Relaxed structures from a DFT study of an O vacancy in amorphous In-Ga oxide (In:Ga = 1:2)

They can include metastable forms and reference structures, such as a clean host or a free molecule. Learned potentials proposed many of the starting structures, and made any amorphous part.

A periodic cell (Ga48In24O107, charge +2), relaxed in r2SCAN:
179
Lattice="13.1128 0 0 0 13.1128 0 0 0 13.1128" pbc="T T T"
Ga 6.143 8.374 0.057
O 7.767 11.781 0.11
In 11.525 10.56 0.252
O 10.807 4.008 0.445
In 7.002 4.999 0.377
Ga 2.03 6.935 0.427
O 1.881 11.025 0.388
Ga 0.929 12.653 0.533
O 8.084 3.197 0.601
In 12.906 3.945 0.634
O 11.374 7.208 0.6
O 2.979 2.836 0.794
O 3.376 5.746 0.767
O 5.834 0.829 1.032
Ga 4.718 2.359 1.038
O 4.68 8.861 1.031
In 11.163 1.002 1.077
In 9.322 7.352 1.102
O 7.639 8.601 1.091
In 3.885 10.883 1.141
O 10.018 9.753 1.436
O 12.888 2.076 1.646
Ga 9.452 3.773 1.749
O 1.12 7.788 1.737
In 8.084 10.552 1.727
Ga 12.558 7.042 1.989
O 8.584 5.39 2.053
O 5.908 5.679 2.082
O 12.481 10.323 2.186
O 12.852 5.25 2.253
O 3.689 12.675 2.301
O 0.702 12.857 2.395
O 10.034 2.238 2.494
O 6.02 11.239 2.453
O 10.685 12.662 2.507
Ga 5.476 13.035 2.633
In 4.012 5.013 2.714
O 4.91 3.021 2.774
Ga 4.286 8.428 2.802
O 3.094 9.891 2.893
O 9.962 7.678 3.068
Ga 10.931 9.295 3.067
In 1.084 9.357 3.18
Ga 12.219 11.822 3.346
Ga 0.266 1.513 3.35
Ga 7.094 5.331 3.43
O 3.388 6.978 3.468
O 12.41 8.11 3.547
O 2.365 4.066 3.647
Ga 0.645 4.637 3.683
O 8.137 10.2 3.801
In 2.321 12.352 3.806
O 5.787 8.632 3.876
O 7.314 3.58 3.975
In 10.029 0.889 4.079
Ga 6.319 10.366 4.101
O 5.906 0.656 4.229
O 12.793 3.141 4.201
O 12.179 0.396 4.446
O 1.834 1.262 4.395
Ga 5.803 2.511 4.414
O 10.858 10.657 4.355
O 7.782 6.612 4.545
Ga 9.618 6.657 4.542
O 0.572 11.154 4.476
O 10.046 4.852 4.7
O 5.406 5.704 4.922
Ga 2.618 2.805 5.013
O 0.478 5.817 5.002
Ga 9.184 11.113 4.983
O 8.551 12.832 4.951
O 1.605 8.501 5.201
Ga 11.403 3.698 5.284
Ga 3.015 7.308 5.282
Ga 6.212 7.397 5.339
O 4.362 3.148 5.517
O 2.966 11.42 5.484
O 10.209 2.312 5.607
In 12.649 7.534 5.617
O 6.066 11.292 5.639
In 8.495 3.464 5.685
O 10.493 7.527 5.905
Ga 6.895 0.086 6.049
O 4.526 8.094 6.081
O 6.85 2.041 6.165
Ga 4.413 4.912 6.272
O 2.796 5.814 6.319
In 12.741 12.962 6.345
In 1.388 10.194 6.435
O 1.736 3.387 6.543
Ga 4.428 11.47 6.525
O 12.386 9.325 6.633
Ga 0.973 5.123 6.71
O 9.147 10.336 6.688
O 12.205 4.382 6.755
O 7.202 7.895 6.882
Ga 10.611 9.13 6.972
O 7.71 4.663 7.114
O 4.898 13.105 7.145
O 10.876 12.821 7.369
O 0.238 6.68 7.48
O 12.9 1.462 7.624
O 0.79 11.827 7.595
O 7.789 12.598 7.629
O 3.549 10.227 7.687
Ga 4.736 8.665 7.811
In 8.514 6.373 7.882
Ga 7.787 9.406 7.895
In 6.374 3.175 8.049
O 5 4.716 7.967
Ga 1.247 2.456 8.091
Ga 9.489 11.802 8.229
O 9.459 8.223 8.272
O 6.05 9.813 8.437
Ga 11.768 4.272 8.518
Ga 4.057 0.644 8.633
O 1.225 9.367 8.584
Ga 11.402 0.947 8.702
O 8.153 2.303 8.676
O 10.037 5.043 8.717
O 10.994 10.42 8.731
O 2.583 1.602 8.887
O 0.506 4.035 8.91
O 4.437 7.24 8.875
Ga 0.289 7.792 8.899
O 11.016 2.671 9.16
O 5.559 1.537 9.29
O 8.551 10.432 9.325
Ga 2.597 10.574 9.326
In 12.834 11.171 9.296
In 7.468 0.467 9.448
Ga 9.331 3.435 9.35
Ga 5.47 5.71 9.584
O 7.263 6.537 9.621
O 9.556 13.111 9.728
Ga 10.229 9.053 9.798
O 3.736 12.224 9.811
O 11.862 8.11 9.923
O 12.147 13.025 10.093
O 6.177 4.014 10.166
O 1.181 6.81 10.227
In 5.424 10.591 10.338
O 3.672 9.555 10.406
In 3.153 7.537 10.504
O 1.321 11.005 10.664
O 6.758 12.103 10.797
In 0.881 4.702 10.861
Ga 5.55 2.534 11.024
O 11.8 5.314 11.021
O 4.382 6.01 11.12
O 9.189 3.56 11.17
Ga 7.954 7.112 11.218
Ga 10.694 12.847 11.238
O 2.79 3.848 11.258
O 9.189 8.527 11.252
In 8.28 10.575 11.48
O 7.053 1.407 11.636
O 6.516 9.368 11.65
Ga 3.454 12.92 11.556
O 4.176 1.505 11.72
O 10.32 11.091 11.697
In 12.389 7.258 11.803
Ga 10.321 4.803 11.956
O 0.473 2.981 12.087
Ga 1.403 9.854 12.153
Ga 8.597 2.199 12.277
Ga 2.253 2.336 12.298
O 2.384 8.29 12.343
O 12.79 9.283 12.333
O 1.931 0.452 12.387
O 10.007 1.01 12.45
Ga 3.907 4.765 12.388
O 9.017 6.049 12.419
O 6.565 6.746 12.435
O 4.682 11.851 12.506
Ga 6.381 12.885 12.6
O 5.395 3.674 12.843
O 0.695 5.855 12.776
O 12.264 12.553 13.094

A periodic cell (Ga48In24O107, charge +2), relaxed in HSE06:
179
Lattice="13.1128 0 0 0 13.1128 0 0 0 13.1128" pbc="T T T"
O 12.264 12.546 0.003
Ga 6.164 8.382 0.056
O 7.758 11.754 0.101
In 11.524 10.56 0.257
In 6.976 5.003 0.407
Ga 2.022 6.943 0.408
O 1.89 11.033 0.364
O 10.791 4.022 0.461
Ga 0.928 12.652 0.534
O 8.067 3.211 0.582
In 12.875 3.941 0.64
O 11.368 7.221 0.613
O 3.359 5.744 0.745
O 2.983 2.825 0.802
O 5.822 0.825 1.03
Ga 4.722 2.362 1.032
O 4.714 8.877 1.038
In 11.153 0.991 1.08
In 9.32 7.319 1.122
O 7.668 8.596 1.077
In 3.878 10.881 1.145
O 10.025 9.783 1.452
O 12.85 2.082 1.66
Ga 9.424 3.764 1.744
O 1.129 7.785 1.734
In 8.088 10.54 1.719
Ga 12.568 7.045 1.982
O 8.558 5.381 2.054
O 5.885 5.676 2.097
O 12.876 5.254 2.235
O 12.489 10.324 2.178
O 3.697 12.645 2.333
O 0.711 12.871 2.395
O 9.993 2.221 2.477
O 6.039 11.251 2.453
O 10.71 12.678 2.526
Ga 5.481 13.035 2.63
In 3.98 5.002 2.671
O 4.908 3.034 2.763
Ga 4.306 8.428 2.801
O 3.095 9.867 2.872
O 9.978 7.675 3.062
Ga 10.942 9.296 3.057
In 1.09 9.355 3.169
Ga 12.232 11.815 3.345
Ga 0.259 1.514 3.351
Ga 7.05 5.348 3.465
O 3.425 6.971 3.47
O 12.422 8.112 3.536
O 2.355 4.078 3.647
Ga 0.634 4.636 3.678
O 8.138 10.224 3.795
In 2.312 12.37 3.817
O 5.783 8.659 3.901
O 7.297 3.597 3.991
In 10.037 0.894 4.071
Ga 6.327 10.389 4.099
O 5.93 0.674 4.211
O 12.779 3.147 4.195
O 10.866 10.654 4.346
O 1.835 1.281 4.384
Ga 5.795 2.519 4.403
O 0.593 11.132 4.438
O 12.194 0.388 4.464
O 7.788 6.641 4.527
Ga 9.62 6.663 4.538
O 10.038 4.86 4.715
O 5.452 5.717 4.949
Ga 2.61 2.822 5.016
O 0.445 5.809 4.997
Ga 9.199 11.112 4.977
O 8.578 12.834 4.956
O 1.618 8.501 5.194
Ga 11.396 3.711 5.285
Ga 3.034 7.315 5.276
Ga 6.228 7.417 5.353
O 4.356 3.162 5.5
O 2.947 11.429 5.487
O 10.199 2.323 5.581
In 12.663 7.546 5.606
O 6.053 11.328 5.626
In 8.488 3.465 5.676
O 10.517 7.537 5.878
Ga 6.918 0.093 6.036
O 4.536 8.086 6.096
O 6.853 2.043 6.169
Ga 4.424 4.919 6.263
O 2.801 5.806 6.285
In 1.37 10.198 6.414
In 12.711 12.992 6.369
Ga 4.415 11.492 6.518
O 1.725 3.395 6.55
O 12.386 9.329 6.616
Ga 0.968 5.131 6.692
O 9.16 10.332 6.681
O 12.205 4.367 6.761
O 7.234 7.884 6.889
Ga 10.614 9.122 6.953
O 7.763 4.633 7.149
O 4.866 0.003 7.152
O 10.871 12.825 7.399
O 0.25 6.685 7.465
O 0.75 11.817 7.568
O 7.791 12.603 7.624
O 12.902 1.458 7.659
O 3.572 10.242 7.689
Ga 4.728 8.67 7.821
O 5.033 4.716 7.946
In 8.514 6.361 7.908
Ga 7.799 9.397 7.895
Ga 1.243 2.471 8.105
In 6.38 3.163 8.054
Ga 9.484 11.798 8.237
O 9.48 8.208 8.258
O 6.063 9.786 8.447
Ga 11.761 4.251 8.516
O 1.246 9.357 8.548
Ga 4.044 0.638 8.647
Ga 11.401 0.944 8.728
O 8.132 2.296 8.722
O 10.046 5.038 8.741
O 11.003 10.407 8.745
O 2.582 1.612 8.879
O 0.481 4.022 8.942
O 4.441 7.236 8.873
Ga 0.319 7.782 8.896
O 10.995 2.661 9.153
O 5.559 1.521 9.29
O 8.553 10.431 9.309
Ga 2.599 10.557 9.318
In 12.829 11.179 9.282
In 7.456 0.449 9.443
Ga 9.321 3.435 9.355
Ga 5.473 5.702 9.575
O 7.271 6.515 9.635
O 9.535 13.095 9.742
Ga 10.255 9.02 9.78
O 3.717 12.223 9.827
O 11.894 8.096 9.928
O 12.124 13.009 10.108
O 6.151 3.998 10.157
O 1.22 6.796 10.203
In 5.431 10.577 10.329
O 3.688 9.544 10.384
In 3.168 7.53 10.502
O 1.303 10.965 10.637
O 6.747 12.09 10.791
In 0.868 4.714 10.875
Ga 5.551 2.513 11.014
O 11.795 5.323 11.055
O 4.396 6.011 11.113
O 9.195 3.554 11.176
Ga 7.962 7.103 11.227
O 9.186 8.525 11.214
Ga 10.666 12.84 11.245
O 2.768 3.863 11.272
In 8.283 10.566 11.459
O 7.046 1.392 11.645
O 6.525 9.37 11.647
Ga 3.456 12.928 11.568
O 4.163 1.518 11.713
O 10.303 11.098 11.726
In 12.368 7.26 11.819
Ga 10.311 4.802 11.964
O 0.474 3.002 12.112
Ga 1.392 9.85 12.149
Ga 8.586 2.197 12.274
Ga 2.249 2.346 12.31
O 2.386 8.296 12.328
O 12.784 9.279 12.347
O 1.931 0.46 12.395
Ga 3.912 4.768 12.37
O 9.033 6.064 12.423
O 10.001 1.014 12.458
O 6.58 6.744 12.454
O 4.677 11.863 12.525
Ga 6.381 12.867 12.604
O 5.388 3.684 12.849
O 0.68 5.882 12.766

A periodic cell (Ga48In24O107, charge +2), relaxed in r2SCAN:
179
Lattice="13.1128 0 0 0 13.1128 0 0 0 13.1128" pbc="T T T"
Ga 6.217 8.605 0.096
O 12.328 12.558 0.246
In 6.931 5.1 0.332
Ga 2.028 6.947 0.272
In 11.685 10.591 0.373
O 1.993 11.073 0.361
O 7.972 3.254 0.55
O 10.556 4.216 0.538
O 3.318 5.685 0.58
O 11.307 7.172 0.569
Ga 1.015 12.678 0.622
In 12.569 3.867 0.672
O 2.942 2.704 0.959
O 7.748 8.892 1.05
O 6.184 0.717 1.102
Ga 4.486 1.641 1.126
In 9.286 7.493 1.064
O 4.715 8.792 1.133
In 10.95 0.801 1.278
In 3.988 10.856 1.281
O 10.235 9.735 1.522
O 12.678 1.999 1.603
O 1.087 7.819 1.557
Ga 9.22 3.801 1.819
In 8.451 10.912 1.755
Ga 12.553 7.026 1.894
In 3.804 4.366 2.145
O 8.253 5.415 2.083
O 3.95 13.065 2.15
O 12.866 5.244 2.181
O 5.532 5.821 2.224
O 9.688 12.596 2.344
O 5.98 11.167 2.421
O 1.065 13.087 2.408
O 9.914 2.303 2.553
Ga 4.79 7.584 2.578
O 12.697 10.478 2.594
O 4.916 2.694 2.702
Ga 5.777 12.981 2.713
O 9.961 7.638 3.031
In 1.352 9.176 3.1
O 2.945 10.49 3.063
Ga 11.003 9.243 3.162
Ga 0.153 1.44 3.301
O 3.165 7.375 3.351
Ga 6.843 5.373 3.539
O 12.472 8.057 3.475
O 2.317 4.018 3.583
Ga 0.591 4.599 3.624
O 8.176 10.22 3.746
In 2.559 12.478 3.683
O 5.981 8.367 3.772
O 11.872 0.308 3.897
O 7.172 3.614 4.003
Ga 6.334 10.15 3.951
Ga 12.335 11.643 4.013
In 9.794 0.855 4.063
O 12.738 3.107 4.118
O 5.994 0.596 4.356
Ga 5.759 2.451 4.444
Ga 9.582 6.612 4.482
O 10.834 10.568 4.516
O 1.653 1.294 4.621
O 10.028 4.819 4.668
O 7.78 6.497 4.673
O 0.472 5.837 4.898
Ga 2.576 2.836 5.013
O 5.385 5.809 4.982
Ga 9.104 11.082 5.053
O 8.481 12.791 5.122
Ga 11.343 3.595 5.221
Ga 3.074 7.448 5.178
O 1.547 8.572 5.21
O 0.651 11.56 5.185
Ga 6.26 7.425 5.444
O 4.324 3.195 5.452
O 6.005 10.988 5.528
O 10.081 2.294 5.589
In 12.608 7.515 5.555
O 3.146 12.394 5.626
In 8.43 3.558 5.686
O 10.5 7.599 5.733
O 4.558 8.246 5.978
Ga 6.946 0.184 6.216
Ga 4.35 4.955 6.242
O 2.791 5.964 6.237
O 6.814 2.114 6.25
Ga 4.52 11.51 6.441
In 1.366 0.031 6.533
O 1.815 3.553 6.559
O 12.269 4.238 6.648
Ga 0.997 5.217 6.58
In 1.202 10.017 6.68
O 9.07 10.235 6.702
O 12.358 9.172 6.842
O 7.245 7.919 6.955
Ga 10.53 9.047 6.963
O 7.676 4.688 7.196
O 5.218 12.982 7.304
O 13.097 1.328 7.424
O 0.059 6.559 7.448
O 3.388 10.354 7.441
O 10.748 12.705 7.442
Ga 4.537 8.826 7.715
O 7.778 12.546 7.736
Ga 7.575 9.554 7.78
O 4.923 4.74 7.945
O 2.579 1.299 7.963
Ga 1.225 2.562 8.013
In 8.491 6.371 7.995
O 1.084 11.631 8.092
In 6.348 3.238 8.156
O 9.707 8.005 8.283
O 5.862 9.992 8.298
Ga 11.551 0.889 8.363
Ga 11.758 4.224 8.381
Ga 9.447 11.772 8.352
Ga 4.138 0.609 8.604
O 1.537 8.955 8.595
O 10.06 4.963 8.677
O 4.417 7.355 8.733
O 8.1 2.275 8.762
O 10.9 10.406 8.845
O 11.029 2.56 8.909
Ga 0.215 7.696 8.856
O 0.436 3.912 8.996
Ga 2.441 10.782 9.245
Ga 9.399 3.339 9.334
O 8.432 10.251 9.266
O 5.415 1.638 9.427
In 7.356 0.474 9.506
Ga 5.403 5.809 9.494
In 12.621 11.26 9.517
O 7.175 6.629 9.66
Ga 10.233 8.924 9.79
O 3.592 12.398 9.871
O 11.963 8.218 10.002
O 12.02 0.069 10.056
O 9.226 12.731 10.056
O 6.093 4.087 10.191
O 1.108 6.67 10.16
In 2.968 7.676 10.209
O 3.604 9.7 10.209
In 5.422 10.524 10.324
O 1.179 10.898 10.684
O 6.581 12.118 10.785
In 0.779 4.695 10.915
O 4.176 6.089 10.883
O 9.252 3.558 11.147
O 11.692 5.363 11.106
Ga 5.625 2.607 11.222
O 2.728 3.678 11.3
Ga 7.742 7.366 11.252
O 9.229 8.563 11.291
Ga 10.624 12.936 11.26
In 8.415 10.702 11.362
O 6.631 9.283 11.518
O 7.131 1.431 11.604
Ga 3.528 12.91 11.685
In 12.367 7.28 11.828
O 10.498 11.153 11.807
Ga 10.157 4.947 11.982
Ga 3.927 4.828 12.129
O 4.503 1.338 12.158
O 0.34 3.022 12.168
O 2.452 8.297 12.204
Ga 1.452 9.852 12.189
Ga 8.632 2.243 12.303
O 1.962 0.519 12.409
O 8.81 6.148 12.43
O 10.061 1.092 12.504
Ga 2.049 2.398 12.493
O 6.393 6.891 12.535
O 12.878 9.238 12.534
O 4.691 11.738 12.586
Ga 6.407 12.866 12.59
O 0.649 5.883 12.745
O 5.336 3.838 12.802
O 7.802 11.727 13.088

A periodic cell (Ga48In24O107, charge +2), relaxed in HSE06:
179
Lattice="13.1128 0 0 0 13.1128 0 0 0 13.1128" pbc="T T T"
Ga 6.244 8.615 0.098
In 6.923 5.103 0.34
Ga 2.056 6.995 0.26
O 12.325 12.539 0.278
In 11.684 10.587 0.357
O 1.984 11.089 0.352
O 7.964 3.264 0.532
O 10.546 4.221 0.576
O 3.312 5.699 0.578
O 11.311 7.183 0.603
Ga 1.011 12.691 0.627
In 12.525 3.789 0.706
O 2.951 2.723 0.961
O 7.784 8.886 1.036
O 6.162 0.709 1.088
Ga 4.481 1.649 1.131
In 9.287 7.464 1.093
O 4.744 8.804 1.134
In 10.907 0.762 1.277
In 3.978 10.863 1.276
O 10.264 9.745 1.527
O 12.611 1.949 1.625
O 1.107 7.85 1.552
In 8.477 10.894 1.741
Ga 9.191 3.781 1.826
Ga 12.602 7.006 1.877
In 3.792 4.372 2.138
O 12.963 5.224 2.113
O 8.235 5.401 2.081
O 5.518 5.827 2.23
O 3.939 13.097 2.164
O 9.668 12.587 2.35
O 5.926 11.177 2.419
O 1.068 13.108 2.412
O 9.861 2.271 2.544
Ga 4.796 7.594 2.579
O 4.922 2.717 2.689
O 12.709 10.457 2.655
Ga 5.762 12.988 2.71
O 9.934 7.659 3.048
O 2.92 10.515 3.041
In 1.354 9.182 3.11
Ga 11.027 9.233 3.153
Ga 0.121 1.418 3.321
O 3.174 7.409 3.356
Ga 6.822 5.375 3.545
O 12.467 8.016 3.46
O 2.321 4.017 3.587
Ga 0.596 4.59 3.61
O 8.142 10.259 3.724
In 2.553 12.492 3.673
O 5.978 8.374 3.78
O 11.854 0.283 3.926
Ga 6.308 10.162 3.934
O 7.159 3.621 4.013
In 9.787 0.845 4.065
O 12.715 3.114 4.091
Ga 12.318 11.621 4.062
O 6.014 0.614 4.34
Ga 5.748 2.456 4.433
Ga 9.574 6.597 4.473
O 10.805 10.551 4.508
O 1.629 1.307 4.635
O 10.019 4.805 4.643
O 7.774 6.493 4.661
O 0.442 5.818 4.883
Ga 2.563 2.84 5.021
O 5.392 5.809 4.982
Ga 9.081 11.076 5.045
O 8.49 12.793 5.14
Ga 11.337 3.601 5.216
Ga 3.075 7.462 5.178
O 1.544 8.582 5.208
O 0.634 11.569 5.225
O 4.314 3.195 5.446
Ga 6.264 7.424 5.446
In 12.61 7.512 5.541
O 5.972 10.992 5.505
O 10.074 2.299 5.567
O 3.134 12.415 5.607
In 8.425 3.549 5.671
O 10.505 7.536 5.741
O 4.561 8.23 5.989
Ga 6.952 0.2 6.229
Ga 4.352 4.956 6.231
O 2.791 5.955 6.202
O 6.813 2.122 6.258
Ga 4.502 11.524 6.418
In 1.368 0.04 6.536
O 1.8 3.559 6.568
O 12.254 4.242 6.649
Ga 0.997 5.224 6.56
In 1.161 10.018 6.683
O 9.064 10.213 6.686
O 12.313 9.198 6.765
Ga 10.504 9.013 6.91
O 7.264 7.886 6.955
O 7.75 4.652 7.225
O 5.209 12.98 7.294
O 13.102 1.319 7.449
O 0.089 6.582 7.416
O 3.394 10.36 7.427
O 10.769 12.665 7.493
Ga 4.532 8.831 7.714
O 7.788 12.581 7.745
Ga 7.606 9.508 7.791
O 4.97 4.755 7.917
O 2.581 1.312 7.959
Ga 1.221 2.566 8.024
In 8.509 6.356 8.01
O 1.095 11.645 8.084
In 6.36 3.234 8.158
O 9.679 8.03 8.271
O 5.889 9.954 8.287
Ga 11.55 0.885 8.376
Ga 11.755 4.197 8.38
Ga 9.438 11.767 8.381
Ga 4.135 0.608 8.598
O 1.503 8.991 8.569
O 10.084 4.97 8.725
O 4.429 7.355 8.732
O 8.082 2.279 8.816
O 10.998 2.549 8.88
Ga 0.276 7.655 8.868
O 10.929 10.404 8.928
O 0.409 3.885 9.031
Ga 2.449 10.781 9.227
Ga 9.392 3.348 9.343
O 8.423 10.285 9.254
O 5.415 1.631 9.416
In 7.343 0.468 9.519
Ga 5.42 5.808 9.486
In 12.644 11.307 9.497
O 7.201 6.611 9.67
Ga 10.296 8.884 9.781
O 3.572 12.415 9.869
O 11.981 8.102 9.991
O 12.008 0.081 10.08
O 1.23 6.62 10.079
O 9.209 12.734 10.072
O 6.071 4.075 10.175
In 3.024 7.675 10.234
O 3.635 9.699 10.159
In 5.46 10.498 10.286
O 1.187 10.899 10.663
O 6.56 12.11 10.787
In 0.781 4.72 10.934
O 4.241 6.115 10.907
Ga 5.613 2.604 11.215
O 9.267 3.544 11.16
O 11.706 5.349 11.169
O 2.728 3.716 11.3
Ga 7.772 7.354 11.257
O 9.245 8.561 11.251
Ga 10.603 12.935 11.265
In 8.427 10.684 11.351
O 6.646 9.281 11.514
O 7.106 1.419 11.616
Ga 3.52 12.929 11.677
In 12.33 7.282 11.864
O 10.462 11.177 11.855
Ga 10.16 4.928 12.007
O 4.442 1.391 12.143
Ga 3.935 4.849 12.129
O 0.379 3.068 12.216
O 2.479 8.346 12.194
Ga 1.444 9.874 12.178
Ga 8.608 2.234 12.297
O 1.953 0.535 12.414
O 8.839 6.155 12.443
O 10.042 1.09 12.511
Ga 2.088 2.414 12.485
O 12.868 9.253 12.504
O 6.439 6.9 12.553
O 4.672 11.777 12.605
Ga 6.402 12.83 12.599
O 0.681 5.989 12.688
O 5.343 3.86 12.79
O 7.785 11.684 13.086

A periodic cell (Ga48In24O107, charge +2), relaxed in r2SCAN:
179
Lattice="13.1128 0 0 0 13.1128 0 0 0 13.1128" pbc="T T T"
Ga 6.224 8.592 0.091
O 12.315 12.554 0.234
In 6.905 5.064 0.321
Ga 1.98 6.919 0.299
O 2.021 11.076 0.332
O 7.948 3.206 0.504
O 10.525 4.202 0.484
O 11.293 7.18 0.49
In 11.709 10.558 0.532
In 12.55 3.932 0.647
O 3.281 5.657 0.576
Ga 1.004 12.653 0.611
O 2.948 2.682 0.94
In 9.287 7.478 0.956
O 7.772 8.881 1.022
O 6.2 0.701 1.092
Ga 4.489 1.615 1.118
O 4.736 8.793 1.135
In 10.964 0.816 1.261
In 4.01 10.854 1.275
O 12.648 2.068 1.597
O 1.043 7.775 1.593
O 10.247 9.681 1.693
In 8.469 10.903 1.743
Ga 9.194 3.765 1.76
Ga 12.443 7.094 1.912
In 3.775 4.345 2.146
O 8.191 5.328 2.079
O 3.987 13.027 2.138
O 12.742 5.295 2.196
O 5.506 5.794 2.223
O 1.167 0.123 2.337
O 9.668 12.606 2.314
O 6.07 11.156 2.434
O 9.907 2.309 2.541
O 12.93 10.681 2.454
Ga 4.794 7.566 2.567
O 4.903 2.677 2.696
Ga 5.81 12.967 2.707
O 9.996 7.345 2.909
In 1.331 9.239 3.034
O 2.983 10.488 3.057
Ga 0.153 1.468 3.269
O 3.169 7.347 3.321
O 12.405 8.218 3.433
Ga 10.676 9.042 3.426
Ga 6.814 5.326 3.538
O 2.25 4.018 3.555
Ga 0.525 4.617 3.59
In 2.547 12.477 3.654
O 11.875 0.301 3.809
O 5.984 8.349 3.769
O 8.251 10.137 3.767
Ga 12.342 11.625 3.928
In 9.798 0.85 4.034
O 7.149 3.581 4.044
Ga 6.386 10.118 3.954
O 12.715 3.111 4.134
O 5.962 0.573 4.363
Ga 5.722 2.428 4.449
Ga 9.544 6.542 4.479
O 10.838 10.618 4.491
O 1.626 1.291 4.635
O 7.751 6.473 4.665
O 10.018 4.826 4.877
O 0.368 5.832 4.885
Ga 2.526 2.846 4.999
O 5.362 5.791 4.99
Ga 3.058 7.448 5.139
Ga 9.112 11.124 5.051
O 0.638 11.565 5.148
O 8.448 12.807 5.092
O 1.537 8.585 5.15
Ga 11.344 3.558 5.279
O 4.28 3.194 5.426
Ga 6.235 7.406 5.443
O 10.457 7.93 5.379
In 12.627 7.584 5.489
O 6.034 10.944 5.541
O 10.068 2.259 5.586
O 3.135 12.361 5.6
In 8.402 3.506 5.73
O 4.535 8.231 5.973
Ga 6.918 0.16 6.22
Ga 4.299 4.946 6.235
O 2.739 5.963 6.19
O 6.772 2.082 6.268
Ga 4.513 11.48 6.411
In 1.352 0.022 6.514
O 1.796 3.566 6.557
Ga 0.937 5.217 6.561
In 1.216 10.03 6.637
O 12.276 4.193 6.701
O 9.052 10.263 6.692
O 12.362 9.194 6.806
O 7.243 7.928 6.935
Ga 10.535 9.104 6.925
O 7.625 4.662 7.214
O 5.2 12.949 7.288
O 13.085 1.305 7.437
O 0.008 6.588 7.397
O 3.368 10.339 7.414
O 10.705 12.712 7.438
Ga 4.492 8.802 7.716
Ga 7.509 9.599 7.718
O 7.753 12.484 7.735
O 2.574 1.289 7.936
O 4.865 4.703 7.938
Ga 1.213 2.552 7.999
In 8.449 6.352 7.992
O 1.065 11.615 8.078
In 6.304 3.201 8.158
O 9.832 7.884 8.155
O 5.813 9.979 8.298
Ga 9.439 11.734 8.342
Ga 11.552 0.847 8.39
Ga 11.743 4.194 8.432
Ga 4.118 0.575 8.592
O 1.527 8.944 8.556
O 8.079 2.223 8.73
O 10.024 4.916 8.652
O 4.374 7.322 8.722
Ga 0.194 7.699 8.821
O 10.872 10.366 8.781
O 11.02 2.519 8.939
O 0.431 3.89 9.008
O 8.434 10.129 9.235
Ga 2.421 10.758 9.229
Ga 9.372 3.292 9.306
O 5.398 1.596 9.421
In 7.354 0.43 9.505
Ga 5.357 5.772 9.477
In 12.605 11.17 9.502
O 7.13 6.602 9.638
Ga 10.181 8.854 9.703
O 3.572 12.366 9.862
O 11.965 8.273 9.977
O 1.068 6.669 10.144
O 9.208 12.611 10.088
O 11.989 13.086 10.06
O 6.063 4.054 10.176
In 2.941 7.65 10.221
O 3.583 9.664 10.192
In 5.395 10.496 10.339
O 1.163 10.848 10.669
O 6.574 12.076 10.768
In 0.776 4.68 10.909
O 4.149 6.057 10.88
O 11.672 5.368 11.048
O 9.229 3.531 11.113
Ga 5.611 2.572 11.214
Ga 7.697 7.338 11.227
O 9.222 8.485 11.236
O 2.709 3.645 11.296
In 8.421 10.66 11.342
Ga 10.625 12.839 11.305
O 6.631 9.242 11.499
O 7.129 1.395 11.572
Ga 3.511 12.882 11.68
In 12.37 7.294 11.785
Ga 10.14 4.929 11.925
O 10.474 11.085 11.925
Ga 3.898 4.797 12.13
O 4.521 1.286 12.159
O 0.312 3.019 12.166
O 2.413 8.262 12.217
Ga 1.432 9.836 12.199
Ga 8.633 2.205 12.268
O 1.944 0.502 12.379
O 8.772 6.104 12.396
O 10.054 1.055 12.485
Ga 2.01 2.376 12.499
O 6.373 6.87 12.541
O 12.863 9.24 12.568
O 4.692 11.702 12.562
Ga 6.401 12.84 12.576
O 0.615 5.851 12.735
O 5.317 3.809 12.785
O 7.775 11.676 13.071
